Relaxed structures from a DFT study of the aqueous equilibrium [Fe(H2O)6]²⁺ + C2H4NO2⁻ ⇌ [Fe(C2H4NO2)(H2O)4]⁺ + 2 H2O; ligand, in any protonation state: glycinate

They can include metastable forms and fragments. Learned potentials proposed many of the starting structures.

A dissolved species (2 C, 1 Fe, 12 H, 1 N and 6 O atoms, charge +1, quintet), relaxed in B3LYP-D4 in a continuum of water:
22
pbc="F F F"
Fe -0.409 -0.374 0.012
N 0.871 1.394 0.266
C 1.67 1.55 -0.959
C 0.981 0.929 -2.177
O 0.044 0.083 -1.944
O 1.375 1.238 -3.315
H 0.275 2.213 0.406
H 1.479 1.341 1.085
H 2.623 1.011 -0.836
H 1.915 2.6 -1.18
O 1.288 -1.751 0.24
O -2.268 0.786 0.036
O -0.75 -0.691 2.138
O -1.617 -2.093 -0.54
H 1.973 -1.516 0.886
H 1.084 -2.684 0.408
H -2.325 1.543 0.641
H -3.1 0.299 0.153
H 0.04 -0.815 2.69
H -1.28 -0.014 2.589
H -1.305 -2.972 -0.274
H -2.564 -2.078 -0.326

A dissolved species (2 C, 1 Fe, 10 H, 1 N and 5 O atoms, charge +1, quintet), relaxed in B3LYP-D4 in a continuum of water:
19
pbc="F F F"
Fe -0.264 0.516 0.256
N 0.348 -1.567 0.057
C 1.366 -1.628 -1.005
C 2.071 -0.284 -1.2
O 1.488 0.754 -0.702
O 3.128 -0.238 -1.846
H -0.422 -2.207 -0.149
H 0.746 -1.879 0.945
H 2.12 -2.409 -0.827
H 0.873 -1.858 -1.963
O -2.074 0.33 -0.789
O -0.618 0.412 2.325
O -0.652 2.634 0.395
H -0.846 -0.437 2.737
H -0.721 3.131 -0.436
H -2.535 -0.524 -0.817
H -0.068 3.161 0.964
H -2.762 1.01 -0.702
H -1.176 1.081 2.757

A dissolved species (2 C, 1 Fe, 14 H, 1 N and 7 O atoms, charge +1, quintet), relaxed in B3LYP-D4 in a continuum of water:
25
pbc="F F F"
Fe 0.704 -0.025 -0.498
N -1.21 -0.776 0.186
C -2.1 0.121 0.945
C -1.605 0.472 2.353
O -2.275 1.333 2.972
O -0.594 -0.134 2.824
H -1.702 -1.078 -0.66
H -1.054 -1.633 0.726
H -3.101 -0.327 1.068
H -2.233 1.056 0.382
O -0.144 0.637 -2.398
O 1.563 -0.576 1.41
O 2.662 0.626 -1.175
O 0.485 2.012 0.227
O 1.201 -1.953 -1.383
H -0.99 1.112 -2.36
H -0.257 -0.035 -3.09
H 1.862 -1.495 1.481
H 0.774 -0.487 2.025
H 3.09 0.035 -1.816
H 2.704 1.512 -1.572
H 0.602 2.133 1.183
H -0.346 2.464 0.01
H 0.613 -2.303 -2.071
H 1.353 -2.691 -0.771

A dissolved species (2 C, 1 Fe, 10 H, 1 N and 5 O atoms, charge +1, quintet), relaxed in B3LYP-D4 in a continuum of water:
19
pbc="F F F"
Fe -0.501 0.048 0.346
N 1.061 -0.626 -1.017
C 1.814 0.563 -1.451
C 0.986 1.844 -1.319
O -0.058 1.783 -0.563
O 1.36 2.873 -1.898
H 0.62 -1.077 -1.822
H 1.693 -1.32 -0.613
H 2.185 0.479 -2.483
H 2.689 0.694 -0.795
O 0.413 -0.692 2.084
O -2.038 0.935 1.564
O -1.947 -1.297 -0.377
H 1.029 -1.441 2.026
H -0.112 -0.831 2.889
H -2.916 0.52 1.578
H -1.838 1.159 2.487
H -2.761 -1.465 0.124
H -1.68 -2.149 -0.761

A dissolved species (2 C, 1 Fe, 14 H, 1 N and 7 O atoms, charge +1, quintet), relaxed in B3LYP-D4 in a continuum of water:
25
pbc="F F F"
Fe 0.818 -0.052 -0.616
N -1.665 0.946 1.987
C -2.337 -0.321 1.672
C -1.451 -1.252 0.847
O -0.187 -1.08 0.929
O -1.995 -2.116 0.123
H -0.933 0.797 2.686
H -2.333 1.596 2.404
H -3.246 -0.11 1.09
H -2.652 -0.88 2.573
O -0.447 1.617 -0.277
O 2.133 -1.758 -0.887
O 1.873 0.921 -2.23
O 2.26 0.728 0.824
O -0.577 -0.94 -2.042
H 2.68 1.415 -2.016
H 1.892 0.964 1.691
H 2.603 -1.8 -1.736
H -0.015 2.484 -0.229
H -1.139 -1.581 -1.556
H -0.2 -1.426 -2.792
H 2.774 1.502 0.544
H 1.71 -2.626 -0.782
H -0.935 1.478 0.625
H 1.368 1.492 -2.832

A dissolved species (2 C, 1 Fe, 14 H, 1 N and 7 O atoms, charge +1, quintet), relaxed in B3LYP-D4 in a continuum of water:
25
pbc="F F F"
Fe -0.79 -0.093 0.622
N 2.241 1.143 -0.973
C 1.908 0.247 -2.104
C 0.97 -0.876 -1.658
O 0.864 -1.074 -0.406
O 0.351 -1.502 -2.544
H 2.788 1.95 -1.291
H 2.796 0.654 -0.262
H 2.829 -0.185 -2.523
H 1.418 0.842 -2.885
O -0.119 1.684 0.049
O -2.016 -0.539 -1.164
O 0.342 -0.181 2.531
O -1.483 -2.081 1.292
O -2.561 0.669 1.699
H 1.318 1.486 -0.497
H -0.204 2.403 0.69
H -2.84 -1.031 -1.026
H -1.491 -1.067 -1.8
H 1.307 -0.163 2.422
H 0.147 0.519 3.175
H -1.337 -2.787 0.642
H -1.021 -2.375 2.094
H -2.995 1.434 1.289
H -2.423 0.922 2.626

A dissolved species (2 C, 1 Fe, 12 H, 1 N and 6 O atoms, charge +1, quintet), relaxed in B3LYP-D4 in a continuum of water:
22
pbc="F F F"
Fe 1.049 -0.449 -0.128
N -1.82 1.778 -0.583
C -2.527 0.801 0.282
C -1.549 0.037 1.174
O -0.354 0.475 1.227
O -1.969 -0.98 1.762
H -1.391 2.527 -0.027
H -1.032 1.292 -1.133
H -3.06 0.091 -0.363
H -3.265 1.328 0.904
O 0.169 0.35 -1.653
O 2.665 -1.613 -0.975
O 0.298 -2.295 0.632
O 2.538 0.507 1.032
H 3.426 -1.137 -1.344
H 3.434 0.654 0.69
H -0.437 -2.149 1.266
H 0.659 0.516 -2.47
H 0.892 -2.952 1.028
H 2.44 -2.295 -1.627
H 2.307 1.295 1.549
H -2.471 2.218 -1.244

A dissolved species with 12 outer waters (2 C, 1 Fe, 36 H, 1 N and 18 O atoms, charge +1, quintet), relaxed in B3LYP-D4 in a continuum of water:
58
pbc="F F F"
Fe 0.178 -0.349 0.065
N 1.321 1.511 -0.209
C 1.835 1.582 -1.584
C 1.071 0.651 -2.524
O 0.454 -0.333 -2.013
O 1.112 0.888 -3.759
H 0.678 2.285 -0.034
H 2.08 1.604 0.466
H 2.882 1.239 -1.602
H 1.818 2.603 -1.991
O 1.986 -1.458 0.54
O -1.72 0.744 -0.263
O -0.156 -0.054 2.185
O -0.983 -2.227 0.057
H 2.196 -1.353 1.499
H 1.869 -2.42 0.366
H -2.013 1.175 0.568
H -2.424 0.127 -0.569
H 0.684 -0.128 2.702
H -0.603 0.81 2.36
H -1.221 -2.462 0.986
H -1.838 -2.052 -0.411
O -1.448 3.213 -1.598
H -1.494 2.275 -1.316
H -0.926 3.241 -2.433
O -1.68 2.161 2.124
H -2.325 2.434 2.793
H -1.325 2.996 1.719
O -2.602 -1.831 -3.874
H -1.985 -1.204 -4.334
H -2.164 -2.694 -3.924
O 1.159 -3.951 -0.303
H 0.284 -3.504 -0.275
H 1.09 -4.679 0.333
O 1.017 -3.269 4.116
H 0.136 -3.075 3.718
H 0.851 -3.354 5.067
O -0.013 3.422 -3.988
H -0.62 3.423 -4.744
H 0.448 2.553 -4.035
O 4.343 0.03 4.607
H 4.117 0.688 5.283
H 4.978 0.483 4.03
O -3.164 -1.334 -1.29
H -2.991 -1.494 -2.258
H -4.074 -1.619 -1.122
O -1.279 -2.47 2.772
H -2.15 -2.497 3.198
H -1.026 -1.516 2.723
O -0.989 -0.076 -5.19
H -0.189 0.213 -4.68
H -0.643 -0.464 -6.008
O 2.159 -0.932 3.215
H 2.928 -0.587 3.725
H 1.854 -1.757 3.664
O -0.757 4.327 0.773
H -0.925 3.996 -0.149
H 0.2 4.468 0.826
